Relaxed surfaces of AlIrPt8Zn2 (P4/mmm)

Miller indices refer to the conventional cell with roughly a = 3.9 Å, c = 11.8 Å. A slab's termination, or an adsorbate's site, needn't be the most stable one. Unless it was free, the lattice is the bulk crystal's, which may come from another functional.

A (113) slab (4 Al, 4 Ir, 32 Pt and 8 Zn atoms), relaxed in RPBE:
48
Lattice="5.5454 0 0 2.7727 14.5678 0 0 0 21.224" pbc="T T F"
Zn 2.773 8.19 7.11
Pt 2.773 3.274 7.241
Zn 5.545 3.279 7.153
Pt 1.384 5.737 7.213
Pt 4.162 5.737 7.213
Pt 5.545 8.16 7.246
Pt 1.407 0.814 7.258
Pt 4.139 0.814 7.258
Pt 4.157 10.695 7.269
Pt 6.934 10.695 7.269
Ir 2.773 13.015 7.34
Al 5.545 13.032 7.307
Zn 5.545 6.534 9.432
Zn 2.773 1.704 9.495
Pt 5.545 1.694 9.505
Pt 1.379 4.124 9.481
Pt 4.166 4.124 9.481
Pt 2.773 6.595 9.457
Pt 4.153 9.043 9.494
Pt 6.938 9.043 9.494
Al 2.773 11.407 9.498
Ir 5.545 11.423 9.508
Pt 4.161 13.793 9.527
Pt 6.93 13.793 9.527
Pt 1.379 2.528 11.743
Pt 4.166 2.528 11.743
Zn 2.773 4.948 11.729
Pt 5.545 4.958 11.719
Pt 4.158 7.426 11.697
Pt 6.933 7.426 11.697
Ir 2.773 9.797 11.716
Al 5.545 9.813 11.726
Pt 4.165 12.176 11.73
Pt 6.925 12.176 11.73
Pt 2.773 0.057 11.767
Zn 5.545 0.118 11.792
Al 2.773 8.187 13.917
Ir 5.545 8.205 13.884
Pt 1.384 0.915 14.011
Pt 4.162 0.915 14.011
Pt 2.773 3.378 13.983
Pt 1.407 5.838 13.966
Pt 4.139 5.838 13.966
Pt 4.161 10.524 13.955
Pt 6.93 10.524 13.955
Pt 2.773 13.06 13.978
Zn 5.545 3.373 14.071
Zn 5.545 13.03 14.114

A (113) slab with H added as an adsorbate (4 Al, 1 H, 4 Ir, 32 Pt and 8 Zn atoms), relaxed in RPBE with the first 24 atoms held:
49
Lattice="5.5454 0 0 2.7727 14.5678 0 0 0 21.224" pbc="T T F"
Zn 5.545 3.279 5.903
Zn 2.773 8.19 5.86
Pt 1.407 0.814 6.008
Pt 4.139 0.814 6.008
Pt 2.773 3.274 5.991
Pt 1.384 5.737 5.963
Pt 4.162 5.737 5.963
Pt 5.545 8.16 5.996
Pt 4.157 10.695 6.019
Pt 6.934 10.695 6.019
Ir 2.773 13.015 6.09
Al 5.545 13.032 6.057
Zn 2.773 1.704 8.245
Pt 1.379 4.124 8.231
Pt 4.166 4.124 8.231
Zn 5.545 6.534 8.182
Pt 2.773 6.595 8.207
Pt 4.153 9.043 8.244
Pt 6.938 9.043 8.244
Al 2.773 11.407 8.248
Pt 5.545 1.694 8.255
Ir 5.545 11.423 8.258
Pt 4.161 13.793 8.277
Pt 6.93 13.793 8.277
Pt 2.773 0.07 10.515
Zn 5.545 0.133 10.535
Pt 1.38 2.542 10.493
Pt 4.165 2.542 10.493
Zn 2.773 4.969 10.468
Pt 5.545 4.973 10.46
Pt 4.163 7.449 10.462
Pt 6.928 7.449 10.462
Ir 2.773 9.811 10.468
Al 5.545 9.796 10.501
Pt 4.167 12.188 10.475
Pt 6.924 12.188 10.475
Pt 2.773 3.39 12.729
Pt 1.406 5.838 12.694
Pt 4.139 5.838 12.694
Al 2.773 8.193 12.67
Pt 4.16 10.565 12.699
Pt 6.931 10.565 12.699
Pt 2.773 13.083 12.715
Pt 1.382 0.932 12.755
Pt 4.163 0.932 12.755
Zn 5.545 3.385 12.825
Ir 5.545 8.232 12.769
Zn 5.545 13.055 12.859
H 5.545 8.608 14.328

A (113) slab with H added as an adsorbate (4 Al, 1 H, 4 Ir, 32 Pt and 8 Zn atoms), relaxed in RPBE with the first 24 atoms held:
49
Lattice="5.5454 0 0 2.7727 14.5678 0 0 0 21.224" pbc="T T F"
Zn 5.545 3.279 5.903
Zn 2.773 8.19 5.86
Pt 1.407 0.814 6.008
Pt 4.139 0.814 6.008
Pt 2.773 3.274 5.991
Pt 1.384 5.737 5.963
Pt 4.162 5.737 5.963
Pt 5.545 8.16 5.996
Pt 4.157 10.695 6.019
Pt 6.934 10.695 6.019
Ir 2.773 13.015 6.09
Al 5.545 13.032 6.057
Zn 2.773 1.704 8.245
Pt 1.379 4.124 8.231
Pt 4.166 4.124 8.231
Zn 5.545 6.534 8.182
Pt 2.773 6.595 8.207
Pt 4.153 9.043 8.244
Pt 6.938 9.043 8.244
Al 2.773 11.407 8.248
Pt 5.545 1.694 8.255
Ir 5.545 11.423 8.258
Pt 4.161 13.793 8.277
Pt 6.93 13.793 8.277
Pt 4.158 7.414 10.442
Pt 6.933 7.414 10.442
Pt 2.773 0.059 10.507
Zn 5.545 0.116 10.532
Pt 1.384 2.535 10.499
Pt 4.161 2.535 10.499
Zn 2.773 4.942 10.53
Pt 5.545 4.963 10.489
Ir 2.773 9.793 10.465
Al 5.545 9.815 10.47
Pt 4.165 12.179 10.479
Pt 6.926 12.179 10.479
Ir 5.545 8.196 12.614
Pt 1.385 0.904 12.74
Pt 4.16 0.904 12.74
Al 2.773 8.183 12.659
Pt 4.162 10.514 12.696
Pt 6.929 10.514 12.696
Pt 2.773 13.054 12.726
Pt 2.773 3.344 12.818
Zn 5.545 3.371 12.809
Pt 1.397 5.863 12.791
Pt 4.148 5.863 12.791
Zn 5.545 13.015 12.866
H 2.773 4.934 13.716

A (113) slab with H added as an adsorbate (4 Al, 1 H, 4 Ir, 32 Pt and 8 Zn atoms), relaxed in RPBE with the first 24 atoms held:
49
Lattice="5.5454 0 0 2.7727 14.5678 0 0 0 21.224" pbc="T T F"
Zn 5.545 3.279 5.903
Zn 2.773 8.19 5.86
Pt 1.407 0.814 6.008
Pt 4.139 0.814 6.008
Pt 2.773 3.274 5.991
Pt 1.384 5.737 5.963
Pt 4.162 5.737 5.963
Pt 5.545 8.16 5.996
Pt 4.157 10.695 6.019
Pt 6.934 10.695 6.019
Ir 2.773 13.015 6.09
Al 5.545 13.032 6.057
Zn 2.773 1.704 8.245
Pt 1.379 4.124 8.231
Pt 4.166 4.124 8.231
Zn 5.545 6.534 8.182
Pt 2.773 6.595 8.207
Pt 4.153 9.043 8.244
Pt 6.938 9.043 8.244
Al 2.773 11.407 8.248
Pt 5.545 1.694 8.255
Ir 5.545 11.423 8.258
Pt 4.161 13.793 8.277
Pt 6.93 13.793 8.277
Pt 2.771 0.054 10.516
Zn 5.545 0.119 10.533
Pt 1.38 2.531 10.495
Pt 4.165 2.53 10.493
Zn 2.773 4.952 10.471
Pt 5.545 4.959 10.46
Pt 4.162 7.437 10.454
Pt 6.929 7.434 10.453
Ir 2.773 9.802 10.464
Al 5.546 9.797 10.527
Pt 4.168 12.168 10.477
Pt 6.927 12.17 10.476
Pt 2.774 3.382 12.73
Pt 1.403 5.828 12.696
Pt 4.142 5.83 12.695
Al 2.773 8.198 12.652
Ir 5.547 8.198 12.711
Pt 4.158 10.562 12.74
Pt 6.933 10.564 12.739
Pt 2.775 13.062 12.713
Pt 1.38 0.917 12.753
Pt 4.162 0.913 12.751
Zn 5.545 3.37 12.828
Zn 5.546 13.048 12.863
H 5.546 9.617 13.779

A (113) slab with OH added as an adsorbate (4 Al, 1 H, 4 Ir, 1 O, 32 Pt and 8 Zn atoms), relaxed in RPBE with the first 24 atoms held:
50
Lattice="5.5454 0 0 2.7727 14.5678 0 0 0 21.224" pbc="T T F"
Zn 5.545 3.279 5.903
Zn 2.773 8.19 5.86
Pt 1.407 0.814 6.008
Pt 4.139 0.814 6.008
Pt 2.773 3.274 5.991
Pt 1.384 5.737 5.963
Pt 4.162 5.737 5.963
Pt 5.545 8.16 5.996
Pt 4.157 10.695 6.019
Pt 6.934 10.695 6.019
Ir 2.773 13.015 6.09
Al 5.545 13.032 6.057
Zn 2.773 1.704 8.245
Pt 1.379 4.124 8.231
Pt 4.166 4.124 8.231
Zn 5.545 6.534 8.182
Pt 2.773 6.595 8.207
Pt 4.153 9.043 8.244
Pt 6.938 9.043 8.244
Al 2.773 11.407 8.248
Pt 5.545 1.694 8.255
Ir 5.545 11.423 8.258
Pt 4.161 13.793 8.277
Pt 6.93 13.793 8.277
Pt 5.526 4.968 10.429
Pt 2.768 0.062 10.512
Zn 5.55 0.121 10.537
Pt 1.382 2.538 10.496
Pt 4.169 2.528 10.491
Zn 2.774 4.954 10.456
Pt 1.418 7.42 10.49
Pt 4.187 7.468 10.498
Ir 2.749 9.795 10.487
Al 5.539 9.791 10.483
Pt 4.165 12.172 10.466
Pt 6.931 12.202 10.451
Pt 2.8 3.33 12.746
Pt 1.348 5.667 12.653
Pt 4.102 5.779 12.702
Ir 5.576 8.202 12.677
Pt 4.102 10.544 12.699
Pt 6.82 10.669 12.654
Pt 2.787 13.049 12.73
Pt 1.39 0.903 12.757
Pt 4.177 0.89 12.751
Al 2.926 8.171 12.797
Zn 5.546 3.313 12.856
Zn 5.535 13.075 12.894
O 1.75 8.283 14.24
H 1.657 7.485 14.793

A (113) slab with OH added as an adsorbate (4 Al, 1 H, 4 Ir, 1 O, 32 Pt and 8 Zn atoms), relaxed in RPBE with the first 24 atoms held:
50
Lattice="5.5454 0 0 2.7727 14.5678 0 0 0 21.224" pbc="T T F"
Zn 5.545 3.279 5.903
Zn 2.773 8.19 5.86
Pt 1.407 0.814 6.008
Pt 4.139 0.814 6.008
Pt 2.773 3.274 5.991
Pt 1.384 5.737 5.963
Pt 4.162 5.737 5.963
Pt 5.545 8.16 5.996
Pt 4.157 10.695 6.019
Pt 6.934 10.695 6.019
Ir 2.773 13.015 6.09
Al 5.545 13.032 6.057
Zn 2.773 1.704 8.245
Pt 1.379 4.124 8.231
Pt 4.166 4.124 8.231
Zn 5.545 6.534 8.182
Pt 2.773 6.595 8.207
Pt 4.153 9.043 8.244
Pt 6.938 9.043 8.244
Al 2.773 11.407 8.248
Pt 5.545 1.694 8.255
Ir 5.545 11.423 8.258
Pt 4.161 13.793 8.277
Pt 6.93 13.793 8.277
Pt 2.771 0.06 10.514
Zn 5.545 0.119 10.54
Pt 1.381 2.531 10.493
Pt 4.166 2.53 10.49
Zn 2.773 4.955 10.469
Pt 5.546 4.96 10.453
Pt 4.147 7.437 10.454
Pt 6.946 7.433 10.451
Ir 2.773 9.789 10.472
Al 5.547 9.808 10.464
Pt 4.165 12.181 10.474
Pt 6.928 12.183 10.474
Ir 5.552 8.207 12.603
Pt 2.777 3.38 12.728
Pt 1.404 5.829 12.687
Pt 4.14 5.832 12.685
Pt 4.172 10.525 12.677
Pt 6.934 10.523 12.678
Pt 2.775 13.057 12.727
Pt 1.383 0.916 12.755
Pt 4.165 0.913 12.754
Zn 5.547 3.366 12.822
Zn 5.548 13.04 12.86
Al 2.775 8.187 13.157
O 2.707 8.182 14.915
H 3.487 8 15.458

A (113) slab with OH added as an adsorbate (4 Al, 1 H, 4 Ir, 1 O, 32 Pt and 8 Zn atoms), relaxed in RPBE with the first 24 atoms held:
50
Lattice="5.5454 0 0 2.7727 14.5678 0 0 0 21.224" pbc="T T F"
Zn 5.545 3.279 5.903
Zn 2.773 8.19 5.86
Pt 1.407 0.814 6.008
Pt 4.139 0.814 6.008
Pt 2.773 3.274 5.991
Pt 1.384 5.737 5.963
Pt 4.162 5.737 5.963
Pt 5.545 8.16 5.996
Pt 4.157 10.695 6.019
Pt 6.934 10.695 6.019
Ir 2.773 13.015 6.09
Al 5.545 13.032 6.057
Zn 2.773 1.704 8.245
Pt 1.379 4.124 8.231
Pt 4.166 4.124 8.231
Zn 5.545 6.534 8.182
Pt 2.773 6.595 8.207
Pt 4.153 9.043 8.244
Pt 6.938 9.043 8.244
Al 2.773 11.407 8.248
Pt 5.545 1.694 8.255
Ir 5.545 11.423 8.258
Pt 4.161 13.793 8.277
Pt 6.93 13.793 8.277
Pt 5.544 4.963 10.449
Pt 2.77 0.062 10.513
Zn 5.543 0.121 10.54
Pt 1.379 2.534 10.494
Pt 4.164 2.532 10.493
Zn 2.773 4.954 10.468
Pt 4.147 7.439 10.457
Pt 6.945 7.435 10.455
Ir 2.77 9.789 10.472
Al 5.543 9.807 10.464
Pt 4.165 12.184 10.472
Pt 6.928 12.186 10.472
Ir 5.542 8.2 12.608
Pt 2.772 3.375 12.734
Pt 1.406 5.821 12.684
Pt 4.141 5.821 12.686
Pt 4.161 10.526 12.672
Pt 6.919 10.53 12.672
Pt 2.773 13.055 12.727
Pt 1.377 0.914 12.754
Pt 4.159 0.91 12.754
Zn 5.543 3.363 12.824
Zn 5.544 13.044 12.861
Al 2.779 8.182 13.124
O 2.728 8.314 14.878
H 2.609 7.531 15.437
